Relaxed structures from a DFT study of B at the coincidence interface of Mo(110) with N-terminated WC-type TaN(0001)

They can include metastable forms and reference structures, such as a clean host or a free molecule. Learned potentials proposed many of the starting structures, and made any amorphous part.

A periodic cell (BMo89N56Ta42), relaxed in r2SCAN with the first 43 atoms held:
188
Lattice="0 7.7175 0 -13.6428 0 0 0.6107 1.8029 22.695" pbc="T T T"
Ta -2.503 2.002 19.205
Ta -5.38 2.527 19.199
Ta -0.578 4.255 19.222
Ta -3.467 4.739 19.202
Ta -6.343 5.292 19.223
Ta -1.54 6.986 19.209
Ta -4.421 7.488 19.194
Ta -7.311 8.058 19.226
Ta 0.396 9.234 19.241
Ta -8.296 3.112 19.259
Ta -11.268 3.704 19.316
Ta -9.288 5.874 19.284
Ta -12.262 6.477 19.276
Ta -10.272 8.638 19.3
N -6.949 1.996 20.497
N -7.91 4.771 20.52
N -5.987 6.945 20.514
N -8.869 7.511 20.513
N -9.873 2.564 20.58
N -13.005 3.226 20.629
N -2.207 3.646 20.614
N -5.044 4.138 20.58
N -0.305 5.943 20.621
N -3.147 6.373 20.606
N -12.034 8.201 20.637
N -1.248 8.647 20.626
N -4.09 9.1 20.596
N -10.993 5.407 20.696
Mo -2.553 1.939 22.058
Mo -5.4 2.187 22.071
Mo -0.736 4.326 22.074
Mo -3.5 4.634 22.053
Mo -12.505 6.724 22.143
Mo -1.613 6.983 22.061
Mo -4.436 7.294 22.051
Mo 0.211 9.377 22.099
Mo -10.798 1.793 22.237
Mo -8.129 2.03 22.219
Mo -9.119 4.539 22.16
Mo -6.352 4.677 22.176
Mo -9.86 7.12 22.222
Mo -7.203 7.239 22.205
Mo -11.783 4.179 22.285
Mo -2.363 1.39 1.616
Mo -7.844 1.477 1.62
Mo -5.081 1.474 1.603
Mo -3.263 3.997 1.597
Mo -6.001 4.053 1.6
Mo -1.441 6.491 1.626
Mo -6.91 6.627 1.62
Mo -4.176 6.6 1.593
Mo -13.303 1.298 1.748
Mo -11.478 3.916 1.738
Mo -0.542 3.893 1.67
Mo -8.77 4.019 1.65
Mo -12.396 6.454 1.719
Mo -9.665 6.569 1.731
Mo -10.572 1.381 1.753
Mo -4.197 2.733 3.837
Mo -5.099 5.308 3.849
Mo -3.281 7.862 3.846
Mo -12.37 2.666 3.941
Mo -9.63 2.672 3.931
Mo -6.914 2.727 3.867
Mo -1.465 2.703 3.882
Mo -13.283 5.249 3.92
Mo -10.539 5.241 3.939
Mo -7.816 5.277 3.889
Mo -2.37 5.282 3.857
Mo -8.721 7.831 3.921
Mo -0.551 7.835 3.897
Mo -6.007 7.884 3.855
Mo -11.458 7.81 3.958
Mo -4.183 6.561 6.044
Mo -10.548 1.374 6.15
Mo -7.807 1.379 6.122
Mo -5.104 1.405 6.059
Mo -2.354 1.43 6.058
Mo -8.721 3.946 6.129
Mo -6.007 3.967 6.071
Mo -3.271 3.977 6.052
Mo -0.515 3.962 6.086
Mo -9.635 6.518 6.139
Mo -6.9 6.533 6.098
Mo -1.441 6.572 6.075
Mo -13.275 1.4 6.152
Mo -11.458 3.956 6.157
Mo -12.364 6.535 6.152
Mo -2.207 5.219 8.156
Mo -3.242 7.951 8.213
Mo -6.92 2.599 8.346
Mo -4.17 2.741 8.273
Mo -7.84 5.147 8.321
Mo -5.082 5.255 8.283
Mo -8.729 7.715 8.336
Mo -6.019 7.776 8.349
Mo -12.332 2.647 8.409
Mo -9.626 2.569 8.358
Mo -1.428 2.735 8.367
Mo -10.514 5.154 8.384
Mo -13.239 5.273 8.402
Mo -11.43 7.762 8.403
Mo -0.528 7.88 8.389
B -3.432 6.258 9.471
Mo -10.292 1.035 10.643
Mo -13.187 1.413 10.626
Mo -2.437 1.825 10.607
Mo -5.378 2.607 10.641
Mo -8.358 3.272 10.649
Mo -11.258 3.747 10.641
Mo -0.499 4.082 10.596
Mo -6.429 5.408 10.646
Mo -9.331 6.034 10.642
Mo -12.225 6.438 10.632
Mo -1.58 6.811 10.617
Mo -3.494 4.57 10.694
Mo -4.504 7.526 10.727
Mo -7.395 8.22 10.66
N -2.152 3.604 12.041
N -0.229 5.844 12.037
N -1.186 8.567 12.044
N -4.146 1.463 12.059
N -7.091 2.101 12.076
N -9.974 2.649 12.07
N -12.877 3.113 12.056
N -5.134 4.233 12.066
N -8.051 4.867 12.072
N -10.94 5.385 12.066
N -3.174 6.392 12.12
N -6.128 7.037 12.072
N -9.015 7.625 12.074
N -11.907 8.109 12.065
Ta -13.219 1.463 13.465
Ta -2.501 1.989 13.451
Ta -5.442 2.58 13.469
Ta -8.363 3.169 13.483
Ta -11.274 3.702 13.481
Ta -0.549 4.205 13.452
Ta -3.483 4.748 13.473
Ta -6.418 5.353 13.473
Ta -9.335 5.926 13.484
Ta -12.251 6.441 13.47
Ta -1.529 6.951 13.459
Ta -4.463 7.524 13.483
Ta -7.396 8.126 13.482
Ta -10.308 8.675 13.485
N -4.124 1.463 14.9
N -7.059 2.039 14.919
N -9.979 2.597 14.937
N -12.888 3.127 14.916
N -2.168 3.657 14.895
N -5.106 4.224 14.908
N -8.033 4.801 14.927
N -10.949 5.347 14.933
N -0.22 5.873 14.906
N -3.146 6.415 14.903
N -6.084 6.987 14.916
N -9.008 7.558 14.934
N -11.919 8.094 14.926
N -1.194 8.623 14.9
Ta -2.493 2.008 16.33
Ta -5.421 2.561 16.337
Ta -0.544 4.225 16.344
Ta -3.469 4.761 16.333
Ta -6.399 5.323 16.349
Ta -1.518 6.975 16.337
Ta -4.444 7.519 16.334
Ta 0.428 1.476 16.358
Ta -8.35 3.13 16.372
Ta -11.27 3.688 16.39
Ta -9.325 5.889 16.383
Ta -12.242 6.441 16.374
Ta -7.375 8.085 16.358
Ta -10.298 8.649 16.387
N -4.105 1.445 17.753
N -7.032 2.011 17.771
N -9.969 2.579 17.829
N -12.891 3.146 17.806
N -2.167 3.662 17.764
N -5.08 4.201 17.76
N -8.011 4.774 17.792
N -10.948 5.34 17.838
N -0.222 5.893 17.788
N -3.136 6.408 17.756
N -6.052 6.96 17.762
N -8.992 7.532 17.806
N -11.921 8.105 17.819
N -1.195 8.637 17.773

A periodic cell (BMo88N56Ta42), relaxed in r2SCAN with the first 43 atoms held:
187
Lattice="0 7.7175 0 -13.6428 0 0 0.6107 1.8029 22.695" pbc="T T T"
Ta -2.503 2.002 19.205
Ta -5.38 2.527 19.199
Ta -0.578 4.255 19.222
Ta -3.467 4.739 19.202
Ta -6.343 5.292 19.223
Ta -1.54 6.986 19.209
Ta -4.421 7.488 19.194
Ta -7.311 8.058 19.226
Ta 0.396 9.234 19.241
Ta -8.296 3.112 19.259
Ta -11.268 3.704 19.316
Ta -9.288 5.874 19.284
Ta -12.262 6.477 19.276
Ta -10.272 8.638 19.3
N -6.949 1.996 20.497
N -7.91 4.771 20.52
N -5.987 6.945 20.514
N -8.869 7.511 20.513
N -9.873 2.564 20.58
N -13.005 3.226 20.629
N -2.207 3.646 20.614
N -5.044 4.138 20.58
N -0.305 5.943 20.621
N -3.147 6.373 20.606
N -12.034 8.201 20.637
N -1.248 8.647 20.626
N -4.09 9.1 20.596
N -10.993 5.407 20.696
Mo -2.553 1.939 22.058
Mo -5.4 2.187 22.071
Mo -0.736 4.326 22.074
Mo -3.5 4.634 22.053
Mo -12.505 6.724 22.143
Mo -1.613 6.983 22.061
Mo -4.436 7.294 22.051
Mo 0.211 9.377 22.099
Mo -10.798 1.793 22.237
Mo -8.129 2.03 22.219
Mo -9.119 4.539 22.16
Mo -6.352 4.677 22.176
Mo -9.86 7.12 22.222
Mo -7.203 7.239 22.205
Mo -11.783 4.179 22.285
Mo -2.377 1.403 1.634
Mo -7.861 1.479 1.623
Mo -5.093 1.484 1.608
Mo -3.276 4.01 1.614
Mo -6.011 4.058 1.604
Mo -1.464 6.506 1.647
Mo -6.922 6.632 1.623
Mo -4.187 6.609 1.604
Mo -0.563 3.908 1.686
Mo -8.79 4.024 1.653
Mo -12.425 6.468 1.738
Mo -9.688 6.574 1.735
Mo -13.33 1.315 1.764
Mo -10.6 1.387 1.76
Mo -11.505 3.926 1.75
Mo -9.67 2.692 3.933
Mo -6.936 2.745 3.865
Mo -1.507 2.732 3.929
Mo -4.212 2.752 3.86
Mo -10.582 5.26 3.946
Mo -7.845 5.288 3.884
Mo -5.116 5.327 3.865
Mo -2.406 5.307 3.899
Mo -8.755 7.848 3.921
Mo -6.025 7.899 3.861
Mo -3.306 7.884 3.879
Mo -0.596 7.856 3.942
Mo -12.42 2.69 3.976
Mo -13.329 5.272 3.954
Mo -11.5 7.83 3.975
Mo -7.857 1.399 6.095
Mo -5.125 1.452 6.07
Mo -2.412 1.46 6.133
Mo -8.774 3.937 6.103
Mo -6.031 3.991 6.074
Mo -3.325 4.043 6.133
Mo -9.669 6.526 6.144
Mo -6.938 6.544 6.067
Mo -4.228 6.586 6.111
Mo -13.334 1.435 6.185
Mo -10.587 1.385 6.168
Mo -11.507 3.97 6.172
Mo -0.598 4.024 6.174
Mo -12.416 6.56 6.179
Mo -1.516 6.61 6.166
Mo -6.027 7.875 8.224
Mo -4.217 2.834 8.316
Mo -7.855 5.098 8.282
Mo -8.724 7.708 8.346
Mo -9.655 2.577 8.365
Mo -6.949 2.604 8.36
Mo -12.37 2.679 8.428
Mo -1.496 2.81 8.432
Mo -10.547 5.176 8.386
Mo -13.293 5.298 8.428
Mo -5.206 5.324 8.435
Mo -2.413 5.418 8.388
Mo -11.461 7.779 8.407
Mo -0.58 7.922 8.421
Mo -3.356 7.977 8.403
B -6.992 6.437 9.696
Mo -10.274 1.044 10.644
Mo -13.185 1.42 10.64
Mo -2.491 1.708 10.595
Mo -11.238 3.741 10.648
Mo -0.49 4.096 10.631
Mo -3.364 4.526 10.636
Mo -9.225 6.028 10.635
Mo -12.196 6.438 10.636
Mo -1.478 6.793 10.626
Mo -4.614 6.963 10.583
Mo -5.292 2.544 10.665
Mo -8.354 3.297 10.661
Mo -7.398 8.308 10.677
N -3.12 6.316 12.021
N -1.165 8.553 12.047
N -4.097 1.452 12.08
N -7.047 2.123 12.096
N -9.958 2.64 12.076
N -12.852 3.104 12.068
N -2.104 3.592 12.072
N -5.025 4.134 12.084
N -8.084 4.833 12.12
N -10.911 5.378 12.059
N -0.182 5.827 12.058
N -6.053 7.081 12.116
N -8.984 7.633 12.058
N -11.886 8.1 12.065
Ta -2.468 1.967 13.447
Ta -3.446 4.716 13.447
Ta -6.377 5.333 13.355
Ta -4.422 7.513 13.428
Ta -13.194 1.449 13.472
Ta -5.391 2.564 13.461
Ta -8.344 3.17 13.484
Ta -11.255 3.692 13.487
Ta -0.521 4.191 13.467
Ta -9.308 5.911 13.479
Ta -12.22 6.432 13.475
Ta -1.499 6.931 13.451
Ta -7.348 8.113 13.469
Ta -10.282 8.667 13.485
N -4.097 1.444 14.891
N -7.035 2.028 14.923
N -9.96 2.588 14.939
N -12.867 3.114 14.925
N -2.143 3.642 14.897
N -5.078 4.215 14.884
N -8.007 4.795 14.914
N -10.928 5.339 14.936
N -0.197 5.864 14.91
N -3.122 6.399 14.888
N -6.054 6.971 14.881
N -8.984 7.552 14.932
N -11.897 8.086 14.929
N -1.171 8.607 14.901
Ta -2.479 1.998 16.327
Ta -5.405 2.555 16.327
Ta -0.53 4.217 16.349
Ta -3.455 4.753 16.32
Ta -6.379 5.316 16.315
Ta -1.506 6.965 16.333
Ta -4.429 7.508 16.313
Ta -7.356 8.077 16.347
Ta -13.2 1.467 16.361
Ta -8.33 3.124 16.367
Ta -11.253 3.681 16.392
Ta -9.305 5.884 16.376
Ta -12.226 6.434 16.377
Ta -10.28 8.642 16.387
N -4.099 1.438 17.75
N -7.022 2.006 17.77
N -9.958 2.576 17.829
N -12.882 3.143 17.809
N -2.162 3.658 17.764
N -5.074 4.2 17.754
N -7.997 4.772 17.787
N -10.938 5.337 17.84
N -0.215 5.89 17.789
N -3.13 6.404 17.752
N -6.043 6.952 17.753
N -8.981 7.528 17.805
N -11.912 8.102 17.82
N -1.188 8.632 17.774

A periodic cell (BMo89N56Ta42), relaxed in r2SCAN with the first 43 atoms held:
188
Lattice="0 7.7175 0 -13.6428 0 0 0.6107 1.8029 22.695" pbc="T T T"
Ta -2.503 2.002 19.205
Ta -5.38 2.527 19.199
Ta -0.578 4.255 19.222
Ta -3.467 4.739 19.202
Ta -6.343 5.292 19.223
Ta -1.54 6.986 19.209
Ta -4.421 7.488 19.194
Ta -7.311 8.058 19.226
Ta 0.396 9.234 19.241
Ta -8.296 3.112 19.259
Ta -11.268 3.704 19.316
Ta -9.288 5.874 19.284
Ta -12.262 6.477 19.276
Ta -10.272 8.638 19.3
N -6.949 1.996 20.497
N -7.91 4.771 20.52
N -5.987 6.945 20.514
N -8.869 7.511 20.513
N -9.873 2.564 20.58
N -13.005 3.226 20.629
N -2.207 3.646 20.614
N -5.044 4.138 20.58
N -0.305 5.943 20.621
N -3.147 6.373 20.606
N -12.034 8.201 20.637
N -1.248 8.647 20.626
N -4.09 9.1 20.596
N -10.993 5.407 20.696
Mo -2.553 1.939 22.058
Mo -5.4 2.187 22.071
Mo -0.736 4.326 22.074
Mo -3.5 4.634 22.053
Mo -12.505 6.724 22.143
Mo -1.613 6.983 22.061
Mo -4.436 7.294 22.051
Mo 0.211 9.377 22.099
Mo -10.798 1.793 22.237
Mo -8.129 2.03 22.219
Mo -9.119 4.539 22.16
Mo -6.352 4.677 22.176
Mo -9.86 7.12 22.222
Mo -7.203 7.239 22.205
Mo -11.783 4.179 22.285
Mo -2.387 1.408 1.623
Mo -7.861 1.485 1.622
Mo -5.103 1.488 1.607
Mo -3.284 4.016 1.603
Mo -6.018 4.062 1.602
Mo -1.47 6.513 1.634
Mo -6.925 6.635 1.623
Mo -4.195 6.615 1.598
Mo -13.329 1.319 1.75
Mo -11.502 3.93 1.74
Mo -0.571 3.913 1.669
Mo -8.788 4.029 1.653
Mo -12.424 6.472 1.728
Mo -9.684 6.582 1.733
Mo -10.594 1.397 1.754
Mo -12.43 2.701 3.945
Mo -9.662 2.699 3.928
Mo -1.515 2.736 3.895
Mo -6.946 2.752 3.876
Mo -4.227 2.759 3.853
Mo -13.336 5.281 3.924
Mo -10.581 5.269 3.938
Mo -7.845 5.302 3.889
Mo -5.128 5.334 3.858
Mo -2.417 5.316 3.875
Mo -8.751 7.858 3.914
Mo -6.04 7.908 3.863
Mo -3.321 7.893 3.863
Mo -0.609 7.867 3.909
Mo -11.501 7.842 3.953
Mo -10.609 1.407 6.121
Mo -7.854 1.412 6.131
Mo -5.137 1.44 6.073
Mo -13.351 1.457 6.147
Mo -2.413 1.469 6.094
Mo -11.523 3.992 6.125
Mo -8.767 3.979 6.132
Mo -6.048 4.004 6.075
Mo -3.313 4.036 6.085
Mo -0.616 4.042 6.137
Mo -12.458 6.601 6.12
Mo -9.669 6.562 6.124
Mo -6.942 6.563 6.091
Mo -4.228 6.6 6.082
Mo -1.519 6.618 6.116
Mo -9.7 2.615 8.339
Mo -4.196 2.79 8.277
Mo -10.751 5.348 8.272
Mo -5.112 5.297 8.29
Mo -8.776 7.75 8.339
Mo -6.048 7.787 8.348
Mo -3.307 7.989 8.327
Mo -6.914 2.587 8.369
Mo -12.415 2.731 8.389
Mo -1.497 2.843 8.391
Mo -7.866 5.146 8.374
Mo -13.356 5.354 8.396
Mo -2.415 5.432 8.368
Mo -11.502 7.868 8.382
Mo -0.584 7.958 8.4
B -9.474 4.316 9.557
Mo -10.258 1.043 10.644
Mo -13.174 1.439 10.638
Mo -2.421 1.799 10.612
Mo -5.283 2.505 10.641
Mo -11.297 3.76 10.631
Mo -0.494 4.116 10.622
Mo -3.404 4.559 10.632
Mo -6.305 5.363 10.635
Mo -9.338 6.126 10.639
Mo -12.222 6.488 10.633
Mo -1.456 6.812 10.617
Mo -4.351 7.36 10.639
Mo -8.175 3.106 10.667
Mo -7.304 8.139 10.661
N -4.079 1.378 12.025
N -2.118 3.579 12.038
N -5.081 4.181 12.037
N -3.095 6.326 12.028
N -6.998 2.014 12.118
N -9.949 2.616 12.091
N -12.855 3.11 12.073
N -7.988 4.814 12.083
N -10.931 5.397 12.067
N -0.179 5.838 12.06
N -6.062 6.977 12.061
N -8.969 7.62 12.102
N -11.88 8.113 12.067
N -1.146 8.561 12.05
Ta -13.19 1.455 13.474
Ta -2.466 1.963 13.45
Ta -5.389 2.537 13.465
Ta -8.324 3.139 13.479
Ta -11.245 3.692 13.478
Ta -0.519 4.193 13.465
Ta -3.444 4.718 13.45
Ta -6.377 5.313 13.463
Ta -9.297 5.899 13.472
Ta -12.219 6.435 13.478
Ta -1.493 6.933 13.456
Ta -4.419 7.482 13.454
Ta -7.345 8.087 13.486
Ta -10.273 8.662 13.49
N -4.093 1.433 14.891
N -7.024 2.013 14.919
N -9.952 2.584 14.936
N -12.863 3.118 14.921
N -2.144 3.64 14.893
N -5.072 4.198 14.896
N -8.004 4.778 14.92
N -10.922 5.335 14.931
N -0.194 5.862 14.911
N -3.119 6.393 14.889
N -6.047 6.961 14.906
N -8.98 7.539 14.933
N -11.894 8.086 14.931
N -1.169 8.609 14.901
Ta -2.475 1.996 16.329
Ta -5.4 2.545 16.333
Ta -0.527 4.216 16.348
Ta -3.45 4.747 16.326
Ta -6.377 5.306 16.343
Ta -1.501 6.964 16.336
Ta -4.424 7.502 16.325
Ta -13.196 1.468 16.361
Ta -8.329 3.116 16.369
Ta -11.25 3.679 16.389
Ta -9.304 5.877 16.378
Ta -12.223 6.433 16.376
Ta -7.353 8.069 16.356
Ta -10.278 8.638 16.388
N -4.096 1.436 17.75
N -7.02 2.002 17.77
N -9.957 2.573 17.827
N -12.88 3.142 17.807
N -2.159 3.656 17.763
N -5.069 4.194 17.757
N -8 4.766 17.789
N -10.937 5.335 17.838
N -0.213 5.889 17.788
N -3.127 6.401 17.753
N -6.04 6.951 17.759
N -8.981 7.523 17.804
N -11.91 8.101 17.819
N -1.186 8.631 17.773

A periodic cell (BMo89N56Ta42), relaxed in r2SCAN with the first 43 atoms held:
188
Lattice="0 7.7175 0 -13.6428 0 0 0.6107 1.8029 22.695" pbc="T T T"
Ta -2.503 2.002 19.205
Ta -5.38 2.527 19.199
Ta -0.578 4.255 19.222
Ta -3.467 4.739 19.202
Ta -6.343 5.292 19.223
Ta -1.54 6.986 19.209
Ta -4.421 7.488 19.194
Ta -7.311 8.058 19.226
Ta 0.396 9.234 19.241
Ta -8.296 3.112 19.259
Ta -11.268 3.704 19.316
Ta -9.288 5.874 19.284
Ta -12.262 6.477 19.276
Ta -10.272 8.638 19.3
N -6.949 1.996 20.497
N -7.91 4.771 20.52
N -5.987 6.945 20.514
N -8.869 7.511 20.513
N -9.873 2.564 20.58
N -13.005 3.226 20.629
N -2.207 3.646 20.614
N -5.044 4.138 20.58
N -0.305 5.943 20.621
N -3.147 6.373 20.606
N -12.034 8.201 20.637
N -1.248 8.647 20.626
N -4.09 9.1 20.596
N -10.993 5.407 20.696
Mo -2.553 1.939 22.058
Mo -5.4 2.187 22.071
Mo -0.736 4.326 22.074
Mo -3.5 4.634 22.053
Mo -12.505 6.724 22.143
Mo -1.613 6.983 22.061
Mo -4.436 7.294 22.051
Mo 0.211 9.377 22.099
Mo -10.798 1.793 22.237
Mo -8.129 2.03 22.219
Mo -9.119 4.539 22.16
Mo -6.352 4.677 22.176
Mo -9.86 7.12 22.222
Mo -7.203 7.239 22.205
Mo -11.783 4.179 22.285
Mo -2.372 1.382 1.623
Mo -7.852 1.466 1.623
Mo -5.089 1.463 1.607
Mo -6.006 4.04 1.603
Mo -3.272 3.992 1.603
Mo -1.456 6.486 1.633
Mo -6.916 6.616 1.624
Mo -4.183 6.591 1.597
Mo -13.319 1.294 1.749
Mo -11.493 3.909 1.74
Mo -0.557 3.888 1.673
Mo -8.78 4.01 1.651
Mo -12.416 6.449 1.724
Mo -9.676 6.56 1.732
Mo -10.588 1.372 1.756
Mo -9.653 2.655 3.927
Mo -6.926 2.7 3.867
Mo -4.209 2.707 3.852
Mo -1.494 2.692 3.897
Mo -13.315 5.236 3.926
Mo -10.573 5.227 3.933
Mo -7.83 5.251 3.885
Mo -5.111 5.283 3.858
Mo -2.395 5.267 3.871
Mo -8.741 7.81 3.923
Mo -3.297 7.842 3.86
Mo -0.582 7.822 3.915
Mo -6.019 7.859 3.86
Mo -12.41 2.661 3.951
Mo -11.487 7.799 3.957
Mo -7.824 1.342 6.113
Mo -10.594 1.364 6.133
Mo -5.109 1.367 6.064
Mo -2.383 1.402 6.091
Mo -8.765 3.896 6.096
Mo -6.02 3.926 6.073
Mo -3.291 3.962 6.088
Mo -0.579 3.975 6.137
Mo -9.666 6.478 6.12
Mo -6.92 6.486 6.103
Mo -4.206 6.527 6.071
Mo -1.479 6.546 6.109
Mo -13.319 1.396 6.153
Mo -11.502 3.941 6.156
Mo -12.41 6.528 6.155
Mo -6.919 2.508 8.337
Mo -4.185 2.661 8.288
Mo -7.854 5.04 8.287
Mo -5.059 5.136 8.328
Mo -2.365 5.336 8.338
Mo -8.858 7.756 8.283
Mo -3.256 7.878 8.282
Mo -9.654 2.571 8.36
Mo -12.363 2.662 8.412
Mo -1.464 2.771 8.381
Mo -10.561 5.152 8.378
Mo -13.285 5.28 8.413
Mo -6.001 7.64 8.38
Mo -11.485 7.769 8.394
Mo -0.558 7.896 8.399
B -7.556 6.657 9.56
Mo -10.312 1.072 10.642
Mo -13.185 1.418 10.632
Mo -2.447 1.829 10.626
Mo -5.361 2.612 10.64
Mo -8.366 3.33 10.645
Mo -11.266 3.75 10.649
Mo -0.498 4.106 10.623
Mo -3.379 4.622 10.635
Mo -6.275 5.342 10.644
Mo -9.383 6.058 10.629
Mo -12.22 6.442 10.638
Mo -1.479 6.806 10.614
Mo -4.333 7.506 10.625
Mo -7.482 8.434 10.645
N -4.12 1.449 12.03
N -2.133 3.605 12.039
N -3.123 6.368 12.016
N -1.163 8.578 12.045
N -7.053 2.151 12.118
N -9.97 2.669 12.073
N -12.868 3.116 12.069
N -5.072 4.231 12.082
N -8.04 4.869 12.1
N -10.939 5.388 12.079
N -0.192 5.842 12.056
N -6.064 7.026 12.081
N -9.02 7.662 12.07
N -11.902 8.116 12.072
Ta -4.442 7.524 13.444
Ta -13.208 1.469 13.473
Ta -2.485 1.988 13.452
Ta -5.412 2.589 13.467
Ta -8.35 3.188 13.488
Ta -11.266 3.711 13.49
Ta -0.533 4.209 13.465
Ta -3.454 4.751 13.455
Ta -6.395 5.366 13.459
Ta -9.324 5.94 13.479
Ta -12.235 6.449 13.482
Ta -1.51 6.953 13.453
Ta -7.368 8.132 13.458
Ta -10.297 8.688 13.489
N -4.109 1.461 14.891
N -7.043 2.046 14.916
N -9.968 2.605 14.941
N -12.878 3.13 14.924
N -2.156 3.66 14.895
N -5.086 4.23 14.9
N -8.02 4.813 14.925
N -10.937 5.354 14.937
N -0.208 5.878 14.911
N -3.133 6.418 14.888
N -6.065 6.996 14.899
N -8.993 7.568 14.927
N -11.907 8.101 14.932
N -1.183 8.626 14.899
Ta -2.486 2.01 16.329
Ta -5.411 2.565 16.332
Ta -0.537 4.228 16.348
Ta -3.46 4.764 16.327
Ta -6.387 5.328 16.342
Ta -1.511 6.977 16.335
Ta -4.434 7.521 16.322
Ta -7.363 8.09 16.349
Ta 0.436 1.479 16.362
Ta -8.339 3.135 16.371
Ta -11.26 3.692 16.394
Ta -9.314 5.895 16.38
Ta -12.233 6.445 16.378
Ta -10.288 8.653 16.388
N -4.101 1.445 17.75
N -7.026 2.012 17.769
N -9.962 2.582 17.829
N -12.887 3.148 17.808
N -2.164 3.664 17.763
N -5.075 4.204 17.758
N -8.005 4.777 17.79
N -10.942 5.343 17.839
N -0.218 5.895 17.789
N -3.132 6.41 17.753
N -6.046 6.963 17.757
N -8.985 7.535 17.803
N -11.916 8.108 17.82
N -1.192 8.638 17.773
